Relaxed structures from a DFT study of randomly placed Cl atoms on Rh sites in RhAl (Pm-3m); 6.1 per 100 lattice sites, or 12% of the Rh sites

They can include metastable forms, forms that only their symmetry keeps from distorting, and reference structures, such as a clean host or a free molecule. Many lattices were held, and may come from another functional. Learned potentials proposed many of the starting structures, and made any amorphous part.

A periodic cell (106 Al, 13 Cl and 93 Rh atoms), relaxed in PBEsol with the lattice free:
212
Lattice="-0.0054 -12.0806 5.9375 3.0584 -6.0546 -11.9062 15.258 3.0267 2.9683" pbc="T T T"
Al 4.676 -7.45 -10.368
Rh 9.197 -6.111 -8.962
Rh 6.148 -5.974 -8.963
Rh 6.115 -9.015 -8.933
Rh 12.165 -6.057 -8.902
Rh 2.995 -6.046 -8.948
Rh 3.047 -8.951 -8.828
Al 4.56 -10.459 -7.465
Al 10.69 -10.521 -7.451
Al 13.716 -7.547 -7.455
Al 4.395 -4.623 -7.529
Al 7.828 -4.59 -7.537
Al 10.697 -4.52 -7.469
Al 13.739 -4.54 -7.488
Al 16.614 -4.36 -7.534
Al 4.566 -13.198 -7.367
Al 7.647 -10.465 -7.445
Al 4.626 -7.453 -7.415
Al 7.615 -7.486 -7.422
Al 10.713 -7.53 -7.424
Cl 6.136 -15.093 -6.513
Cl 6.069 -3.31 -6.524
Rh 2.992 -11.995 -5.955
Rh 9.209 -12.008 -6.015
Rh 12.184 -12.016 -5.974
Rh 3.026 -9.027 -5.968
Rh 6.084 -8.996 -5.984
Rh 12.234 -9.02 -5.968
Rh 15.216 -9.042 -5.988
Rh 18.259 -8.915 -5.999
Rh 2.982 -6.072 -5.986
Rh 9.288 -6.03 -5.982
Rh 15.276 -6.005 -5.999
Rh 9.285 -2.979 -6.017
Rh 12.316 -3.043 -6.001
Rh 3.118 -18.006 -5.866
Rh 2.901 -14.973 -5.86
Rh 6.108 -11.915 -5.895
Rh 9.181 -9.01 -5.944
Rh 12.276 -6.025 -5.947
Rh 2.931 -3.106 -5.934
Rh 15.247 -2.981 -5.946
Cl 6.303 -5.679 -5.252
Al 7.465 -13.743 -4.608
Al 10.867 -1.6 -4.57
Al 4.603 -16.56 -4.508
Al 7.649 -16.638 -4.533
Al 10.825 -13.659 -4.53
Al 4.521 -13.53 -4.469
Al 13.635 -13.464 -4.549
Al 4.541 -10.533 -4.459
Al 10.776 -10.47 -4.486
Al 13.746 -10.533 -4.477
Al 16.705 -10.466 -4.491
Al 7.586 -10.442 -4.502
Al 4.511 -7.592 -4.472
Al 10.726 -7.51 -4.471
Al 13.745 -7.507 -4.5
Al 16.765 -7.483 -4.507
Al 1.482 -4.594 -4.453
Al 10.748 -4.499 -4.484
Al 13.771 -4.519 -4.485
Al 16.747 -4.493 -4.484
Al 13.754 -1.505 -4.491
Al 16.755 -1.516 -4.494
Al 7.731 -7.579 -4.439
Al 4.361 -4.532 -4.39
Al 7.999 -4.274 -4.241
Cl 15.105 -14.994 -3.649
Cl 9.097 -12.192 -3.524
Rh 3 -9.065 -3.072
Rh 15.229 -8.946 -3.054
Rh 9.09 -15.163 -3.049
Rh 3.068 -15.087 -3.006
Rh 6.088 -15.088 -3.044
Rh 12.093 -15.124 -2.983
Rh 6.025 -12.096 -3.013
Rh 12.312 -12.053 -2.992
Rh 2.942 -12.027 -3
Rh 15.265 -11.952 -3.004
Rh 6.13 -9.047 -3.033
Rh 9.225 -9.014 -2.977
Rh 12.222 -9.027 -2.989
Rh 3.013 -6.111 -2.991
Rh 9.22 -6.049 -2.977
Rh 12.245 -6.031 -2.989
Rh 15.25 -6.001 -3.01
Rh 12.301 -3.04 -3.007
Rh 15.256 -3.034 -2.961
Rh 6.154 -6.028 -2.886
Rh 5.983 -3.16 -2.948
Rh 2.968 -3.102 -2.907
Cl 9.194 -2.666 -2.321
Al 10.714 -13.579 -1.552
Al 4.535 -13.536 -1.565
Al 7.715 -13.495 -1.581
Al 4.769 -7.504 -1.566
Al 13.755 -13.575 -1.538
Al 16.761 -13.547 -1.528
Al 4.653 -10.642 -1.534
Al 10.685 -10.585 -1.527
Al 7.672 -10.536 -1.512
Al 13.746 -10.545 -1.549
Al 16.724 -10.498 -1.517
Al 7.726 -7.554 -1.499
Al 10.708 -7.563 -1.487
Al 1.292 -7.523 -1.527
Al 13.731 -7.534 -1.524
Al 16.734 -7.51 -1.516
Al 10.78 -4.606 -1.488
Al 13.75 -4.533 -1.491
Al 16.736 -4.522 -1.501
Al 4.558 -1.644 -1.519
Al 13.749 -1.536 -1.496
Al 1.382 -10.715 -1.442
Al 1.533 -4.629 -1.379
Al 4.517 -4.618 -1.408
Al 7.621 -4.601 -1.434
Al 1.493 -1.638 -1.436
Al 7.405 -1.495 -1.449
Al 10.904 -1.424 -1.423
Cl 3.047 -8.786 -0.679
Rh 3.132 -12.217 -0.075
Rh 9.199 -12.074 -0.093
Rh 12.194 -12.078 -0.06
Rh 6.2 -11.995 -0.051
Rh 15.205 -9.062 -0.109
Rh 6.227 -8.994 -0.076
Rh 15.253 -12.066 -0.047
Rh 9.227 -9.084 -0.004
Rh 12.239 -9.048 -0.031
Rh 12.233 -6.065 -0.009
Rh 15.224 -6.068 -0.036
Rh 6.222 -6.038 0.003
Rh 9.245 -6.046 -0.005
Rh 3.152 -3.059 0.021
Rh 6.172 -3.053 0.044
Rh 12.201 -3.057 -0.004
Rh 15.199 -3.039 0.012
Rh 3.115 -0.159 -0.018
Rh 9.155 -0.07 0.015
Rh 15.244 -0.126 -0.011
Rh 6.118 0.006 -0.003
Rh 9.189 -3.056 0.091
Rh 12.206 -0.013 0.069
Cl 3.171 -6.416 0.655
Al 7.357 -13.796 1.247
Al 1.539 -10.598 1.298
Al 4.536 -10.595 1.331
Al 4.538 -13.699 1.427
Al 13.663 -10.62 1.364
Al 16.84 -10.624 1.4
Al 1.542 -13.711 1.537
Al 10.733 -10.514 1.462
Al 1.235 -7.677 1.523
Al 10.683 -7.559 1.487
Al 13.692 -7.572 1.481
Al 7.677 -7.548 1.5
Al 10.693 -4.563 1.493
Al 13.669 -4.577 1.494
Al 1.566 -4.55 1.458
Al 7.675 -4.521 1.497
Al 4.671 -4.435 1.531
Al 4.618 -1.525 1.49
Al 7.645 -1.521 1.49
Al 10.666 -1.544 1.509
Al 13.708 -1.549 1.521
Al 10.572 1.402 1.466
Al 7.647 1.497 1.48
Al 7.467 -10.415 1.569
Al 4.888 -7.74 1.599
Al 13.85 1.334 1.606
Cl 9.112 -12.383 2.316
Rh 3.016 -9.083 2.706
Rh 2.971 -12.145 2.827
Rh 6.02 -12.268 2.888
Rh 15.244 -12.172 2.91
Rh 12.13 -9.061 2.949
Rh 15.103 -6.102 2.937
Rh 6.154 -5.923 2.94
Rh 12.299 -12.081 2.961
Cl 15.096 -9.588 3.041
Rh 9.146 -8.998 2.972
Rh 12.152 -6.076 2.979
Rh 9.166 -5.992 2.971
Rh 12.134 -3.082 2.962
Rh 15.112 -3.117 2.962
Rh 6.134 -2.954 3.014
Rh 9.146 -3.001 2.996
Rh 12.094 -0.08 2.958
Rh 3.054 -5.999 3.056
Cl 15.239 0.027 3.648
Cl 0.618 -9.061 3.725
Cl 5.567 -9.104 3.763
Al 1.565 -10.991 4.417
Al 4.511 -10.991 4.356
Al 7.761 -10.688 4.366
Al 10.663 -10.618 4.403
Al 10.681 -7.535 4.45
Al 13.589 -1.573 4.428
Al 7.714 -7.485 4.453
Al 4.573 -7.185 4.509
Al 13.693 -4.576 4.496
Al 10.67 -4.528 4.453
Al 13.648 -10.68 4.576
Al 13.806 -7.495 4.564
Rh 12.205 -9.065 5.818
Rh 9.246 -9.095 5.894
Rh 6.295 -9.029 6.026
Rh 12.154 -6.01 5.95
Rh 15.15 -9.253 6.083
Al 13.794 -7.489 7.401

A periodic cell (106 Al, 13 Cl and 93 Rh atoms), relaxed in PBEsol with the lattice free:
212
Lattice="-3.0496 12.0289 5.9927 3.0261 -6.0202 11.9849 15.2083 3.0078 -0.0206" pbc="T T T"
Al 7.602 1.448 1.507
Al 1.494 1.523 1.464
Al 4.542 1.463 1.49
Al 10.654 1.508 1.472
Al 7.592 4.457 1.499
Al 10.624 4.486 1.52
Al 13.669 4.503 1.493
Rh 15.217 3.036 2.949
Rh 3.022 0.005 2.99
Rh 6.054 -0.001 2.992
Rh 3.032 2.985 3.018
Rh 6.048 2.965 2.998
Rh 9.094 2.993 2.963
Rh 12.201 3.022 2.98
Rh -0.009 5.987 2.97
Rh 3.011 5.966 3.025
Rh 6.087 5.996 2.976
Rh 9.145 5.972 2.969
Rh 12.181 6.025 3.001
Rh 0.006 2.991 3.069
Al 1.476 -1.482 4.448
Al 10.585 1.521 4.368
Al 13.736 1.537 4.393
Al 10.732 4.402 4.446
Al 7.54 7.607 4.427
Al 10.725 7.615 4.413
Al 7.68 10.543 4.367
Al 4.553 -1.533 4.496
Al 1.484 1.517 4.494
Al 4.559 1.5 4.485
Al 7.582 1.463 4.501
Al 7.519 4.408 4.451
Al 1.482 4.501 4.506
Al 4.549 4.513 4.478
Al 13.709 4.534 4.488
Al -1.519 7.509 4.483
Al 1.492 7.504 4.48
Al 4.531 7.497 4.48
Al 13.704 7.511 4.483
Al 10.645 10.532 4.467
Cl 9.185 5.981 5.427
Rh 6.02 -0.013 5.931
Rh 15.216 0.046 5.933
Rh 2.972 0.052 5.941
Rh 3.06 3.035 5.91
Rh 12.265 6.034 5.95
Rh 5.998 6.052 5.909
Rh 3.022 9.02 5.922
Rh 9.101 9.149 5.87
Rh 12.232 11.983 5.941
Rh 9.216 12.099 5.899
Rh 9.066 -0.057 6.004
Rh 9.11 2.877 5.951
Rh 15.156 3.003 5.955
Rh 6.074 3.052 6.013
Rh 12.188 3.137 6.01
Rh -0.048 6.044 5.961
Rh 2.965 6.018 5.967
Rh 0.006 9.028 5.999
Rh 6.051 8.962 5.983
Rh 12.156 9.017 5.958
Rh -0.079 12.044 5.981
Rh 2.938 11.997 5.981
Rh 12.18 14.939 5.994
Cl 11.963 0.726 6.127
Rh 0.059 3.035 6.058
Cl 6.181 11.44 6.177
Al 4.328 -1.478 7.341
Al 7.608 7.513 7.333
Al 10.661 7.496 7.328
Al 1.496 -1.456 7.427
Al 7.837 -1.503 7.418
Al 4.657 1.416 7.384
Al 7.607 1.46 7.405
Al 7.692 4.542 7.405
Al 4.626 4.658 7.421
Al 13.663 10.548 7.448
Al 10.639 10.562 7.422
Al 10.656 13.527 7.429
Al 10.722 -1.518 7.55
Al 1.423 1.464 7.451
Al 10.569 4.477 7.503
Al 1.442 4.626 7.481
Al 13.662 4.569 7.481
Al 13.652 7.541 7.454
Al 1.502 7.556 7.45
Al 4.507 7.572 7.453
Al -1.528 10.513 7.483
Al 1.461 10.55 7.464
Al 13.719 -1.413 7.568
Al 7.788 10.399 7.646
Al 4.401 10.494 7.552
Al 13.86 1.406 7.677
Al 10.433 1.618 7.713
Cl 3.157 2.913 8.367
Cl 6.092 -2.362 8.614
Rh 2.964 -3.113 8.797
Rh 6.111 0.08 8.887
Rh 15.192 3.161 8.941
Rh 12.078 6.048 8.925
Rh -0.032 6.08 8.913
Rh 6.164 6.081 8.866
Rh 9.146 6.103 8.908
Rh 2.917 9.068 8.943
Rh 5.971 9.065 8.949
Rh 12.202 9.071 8.924
Rh 12.134 12.043 8.927
Rh 9.126 12.104 8.857
Rh 3.083 -0.107 9.019
Rh 9.157 -0.14 9.032
Rh 12.218 3.009 8.973
Rh 6.117 3.056 8.974
Rh 15.088 6.116 8.995
Rh 3.045 6.151 8.965
Rh -0.056 9.044 8.954
Rh 9.273 -3.107 9.051
Rh 12.162 -0.035 9.116
Cl 9.191 8.629 9.12
Rh 6.049 12.02 9.089
Cl 15.811 0.007 9.68
Cl 8.826 2.972 9.703
Al 4.596 -4.475 10.412
Al 13.636 4.554 10.443
Al 1.337 4.651 10.385
Al 4.744 4.706 10.357
Al 7.586 4.762 10.441
Al 1.424 7.522 10.398
Al 4.612 7.546 10.395
Al 13.586 7.558 10.43
Al 13.599 10.545 10.415
Al 16.795 -1.834 10.531
Al 4.514 -1.628 10.518
Al 10.676 -1.564 10.53
Al 13.624 -1.54 10.524
Al 1.489 -1.11 10.485
Al 7.534 1.216 10.509
Al 4.684 1.349 10.458
Al 10.721 1.416 10.54
Al 1.367 1.569 10.468
Al 13.619 1.556 10.524
Al 10.712 4.597 10.458
Al 10.73 7.531 10.544
Al 7.577 7.567 10.523
Al 4.514 10.477 10.52
Al 7.667 10.589 10.512
Al 10.554 10.653 10.517
Al 7.701 -1.631 10.567
Cl 3.108 3.147 11.158
Cl 2.661 -2.665 11.855
Rh 6.086 2.97 11.93
Rh 12.154 3.054 11.95
Rh -0.15 6.033 11.903
Rh 9.191 6.102 11.903
Rh -0.115 9.033 11.861
Rh 12.076 9.078 11.946
Rh 9.166 -3.136 12.007
Rh 6.123 -3.038 12.043
Rh 12.163 -3.028 12.025
Rh 15.187 -3.007 11.988
Rh 6.044 -0.098 12.005
Rh 9.123 -0.128 11.996
Rh 3.078 0.088 12.036
Rh 15.211 3.065 11.994
Rh 12.153 6.046 11.972
Rh 15.083 6.049 11.959
Rh 6.166 6.052 11.967
Rh 6.226 9.037 11.969
Rh 12.092 -0.009 12.059
Rh 14.966 -0.018 12.085
Rh 9.184 9.126 12.107
Cl 3.047 8.233 12.307
Cl 8.786 2.975 12.528
Cl 3.025 5.487 12.608
Al 10.691 4.576 13.448
Al 13.618 7.546 13.442
Al 13.572 10.491 13.394
Al 4.57 -1.553 13.538
Al 7.614 -1.588 13.493
Al 7.491 1.299 13.533
Al 10.682 1.425 13.502
Al 1.527 1.548 13.462
Al 4.532 1.513 13.486
Al 13.655 1.522 13.474
Al 16.635 1.531 13.539
Al 1.29 4.382 13.54
Al 13.661 4.511 13.452
Al 7.562 4.684 13.518
Al 1.209 7.437 13.463
Al 10.639 7.544 13.478
Al 7.724 7.561 13.474
Al 4.759 4.408 13.582
Al 4.87 7.515 13.56
Rh 6.086 2.929 14.947
Rh 12.15 2.97 14.883
Rh 9.151 6.015 14.89
Rh 12.189 5.98 14.937
Rh 3.016 2.946 15.02
Rh 9.083 3.026 15.042
Rh 15.199 3.048 14.959
Rh 3.04 5.936 15.026
Rh -0.031 5.954 14.983
Rh 6.087 5.989 15.043
Rh 15.159 5.974 14.963
Rh 12.155 8.927 14.955
Rh 9.191 9 15.065
Al 7.526 4.485 16.432
Al 1.504 4.478 16.476
Al 4.512 4.488 16.489
Al 7.68 7.442 16.533
Al 4.496 7.523 16.459
Al 10.647 7.487 16.484
Al 13.682 7.456 16.458

A periodic cell (106 Al, 13 Cl and 93 Rh atoms), relaxed in PBEsol with the lattice free:
212
Lattice="0.045 -5.9733 12.0991 -9.0691 9.0411 6.0563 -12.0837 -8.9934 -3.0863" pbc="T T T"
Al -13.726 -7.427 -1.65
Al -10.833 -7.467 -1.481
Rh -9.197 -6.073 -0.052
Rh -6.022 -3.111 -0.09
Rh -12.031 -9.051 0.031
Rh -15.125 -5.961 0.021
Rh -12.195 -6.012 -0.023
Rh -9.084 -3.008 -0.012
Rh -0.152 -0.016 0.093
Al -4.551 -1.531 1.034
Al -1.485 -1.673 1.343
Al -7.646 -1.425 1.299
Al -7.598 -4.618 1.38
Al -10.623 -4.523 1.436
Al -13.554 -1.538 1.443
Al -10.639 -7.524 1.471
Al -16.604 -4.457 1.49
Al -13.621 -4.479 1.477
Al -10.596 -1.488 1.452
Al -13.626 -7.433 1.555
Rh -9.102 -8.999 2.946
Rh -6.065 -6.111 2.872
Rh -9.12 -6.013 2.923
Cl -5.236 -0.244 2.926
Rh -12.1 -8.986 3.026
Rh -12.106 -5.981 3.001
Rh -18.085 -3.016 3.019
Rh -15.087 -3.004 2.977
Rh -12.109 -2.992 2.967
Rh -9.227 -3.001 2.97
Rh -14.984 -0.067 2.969
Rh -12.01 -0.01 2.987
Rh -9.043 -0.034 3.012
Rh -15.087 -5.952 3.065
Cl -3.978 -2.756 3.125
Cl -6.753 -2.72 3.101
Cl -2.358 -0.478 3.077
Rh -8.904 2.957 3.055
Rh -5.979 3.061 3.069
Cl -18.107 0.526 3.588
Al -16.238 1.707 4.29
Al -7.633 -7.507 4.403
Al -10.57 -10.496 4.496
Al -10.606 -7.474 4.482
Al -16.602 -4.473 4.505
Al -13.605 -4.454 4.5
Al -10.697 -4.476 4.505
Al -8.055 -4.523 4.515
Al -3.879 -4.47 4.536
Al -19.684 -1.512 4.501
Al -16.558 -1.519 4.476
Al -13.556 -1.487 4.483
Al -10.559 -1.473 4.52
Al -13.47 1.464 4.525
Al -7.455 1.482 4.526
Al -13.559 -10.426 4.6
Al -13.585 -7.453 4.568
Al -10.461 1.484 4.55
Al -13.405 4.412 4.587
Al -10.456 4.476 4.562
Al -7.461 4.504 4.567
Al -4.479 1.591 4.656
Al -1.394 -1.638 4.786
Al -7.582 -1.35 4.766
Al -4.502 -1.405 5.018
Cl -5.976 -4.969 5.076
Rh -9.11 -9.026 5.866
Rh -15.105 0.038 5.943
Rh -12.082 -11.959 6.001
Rh -12.049 -8.917 6.031
Rh -15.096 -5.95 6.039
Rh -9.226 -5.996 6.026
Rh -12.15 -5.938 6.022
Rh -18.081 -2.962 5.988
Rh -15.08 -2.969 5.974
Rh -12.09 -2.961 5.983
Rh -12.031 -0.004 5.988
Rh -15.088 2.988 6.03
Rh -12.042 5.903 6.007
Rh -9.006 5.996 6.045
Rh -15.072 -8.95 6.131
Rh -9.098 -2.93 6.067
Rh -18.155 -0.012 6.073
Rh -9.044 0.07 6.109
Rh -12.006 2.948 6.089
Rh -9.004 3.021 6.062
Rh -6.009 3.004 6.098
Rh -6.044 0.107 6.221
Rh -3.013 0.095 6.241
Rh -2.928 -2.928 6.255
Rh -6.039 -2.806 6.333
Al -7.315 -7.131 7.166
Al -4.623 -7.198 7.333
Al -10.578 -10.547 7.494
Al -13.467 -10.371 7.521
Al -10.701 -7.396 7.548
Al -16.606 -4.451 7.49
Al -13.581 -4.446 7.514
Al -10.596 -4.439 7.541
Al -19.622 -1.482 7.532
Al -16.62 -1.451 7.47
Al -13.601 -1.457 7.455
Al -16.645 1.513 7.456
Al -13.579 1.483 7.524
Al -13.577 4.393 7.476
Al -16.572 -7.428 7.568
Al -13.601 -7.443 7.584
Al -1.452 -4.492 7.618
Al -7.637 -4.402 7.585
Al -4.509 -4.405 7.626
Al -10.563 -1.451 7.555
Al -10.529 1.512 7.576
Al -7.535 1.564 7.618
Al -10.588 4.536 7.638
Al -7.509 4.525 7.569
Al -7.548 -1.403 7.681
Al -4.506 1.551 7.673
Al -4.495 -1.423 7.762
Cl -8.844 -8.656 8.274
Rh -6.154 -5.854 8.948
Rh -15.129 -2.964 8.899
Rh -15.149 0.022 8.943
Rh -12.094 -0.017 8.927
Rh -11.936 -11.97 9.015
Rh -8.978 -12.022 8.965
Rh -3.129 -5.963 8.989
Rh -18.063 -5.946 9.006
Rh -15.075 -5.895 9.026
Rh -18.116 -2.954 8.998
Rh -12.084 -2.962 8.98
Rh -9.006 3.042 9.024
Rh -12.132 -8.967 9.073
Rh -15.102 -8.86 9.105
Rh -12.074 -5.952 9.056
Rh -9.142 -5.809 9.127
Rh -21.066 -2.981 9.102
Rh -2.973 -2.975 9.142
Rh -9.046 -2.893 9.064
Rh -9.044 0.075 9.126
Rh -12.036 2.905 9.074
Rh -6.011 3.052 9.104
Rh -8.991 6.005 9.1
Rh -6.032 -2.882 9.212
Rh -6.028 0.105 9.183
Cl -6.471 -9.048 9.505
Al -13.754 -1.476 10.314
Al -4.485 -7.504 10.375
Al -10.532 -10.46 10.486
Al -10.537 -7.512 10.528
Al -7.651 -7.311 10.548
Al -1.359 -4.661 10.467
Al -4.622 -4.556 10.5
Al -16.602 -4.461 10.486
Al -13.542 -4.471 10.488
Al -16.665 -1.469 10.458
Al -10.4 -1.546 10.538
Al -13.588 -10.455 10.566
Al -13.557 -7.458 10.56
Al -16.537 -7.414 10.575
Al -19.574 -4.478 10.563
Al -10.637 -4.358 10.629
Al -7.568 -4.391 10.586
Al -4.579 -1.385 10.65
Al -13.619 1.555 10.552
Al -10.445 1.604 10.599
Al -7.508 1.552 10.628
Al -10.373 4.538 10.594
Al -7.493 4.539 10.582
Al -7.708 -10.643 10.655
Al -7.514 -1.434 10.67
Cl -2.931 -2.918 11.602
Cl -12.022 -0.398 11.597
Rh -15.165 -2.977 11.789
Rh -6.08 -5.986 11.936
Rh -3.071 -6.018 11.917
Rh -15.24 0.064 11.934
Rh -12 -6.036 12.032
Rh -17.985 -5.921 12.033
Rh -14.984 -5.941 12.042
Rh -18.151 -2.997 12.029
Rh -8.91 3.085 12.05
Rh -12.032 -9.019 12.052
Rh -15.048 -8.924 12.083
Rh -9.077 -5.905 12.062
Rh -9.043 -2.942 12.133
Rh -11.862 3.104 12.12
Rh -6.071 -2.985 12.177
Rh -5.932 0.034 12.165
Rh -8.898 0.076 12.178
Cl -12.787 -2.805 12.669
Al -16.61 -1.616 13.381
Al -10.755 1.356 13.434
Al -19.678 -4.532 13.493
Al -16.489 -4.476 13.499
Al -4.39 -4.38 13.522
Al -16.549 -7.404 13.607
Al -13.496 -4.723 13.618
Al -10.47 -4.478 13.605
Al -7.452 -4.512 13.65
Al -13.604 -0.772 13.598
Al -7.348 1.52 13.596
Al -19.435 -7.335 13.734
Al -10.333 -1.456 13.742
Al -7.433 -1.45 13.669
Al -4.484 -1.425 13.695
Cl -14.568 -2.453 14.834
Cl -9.167 2.427 14.876
Rh -11.754 -3.039 15.235
Rh -11.893 -0.012 15.168
Rh -8.887 -0.018 15.22
Rh -5.953 0.13 15.204
Al -10.584 1.51 16.702
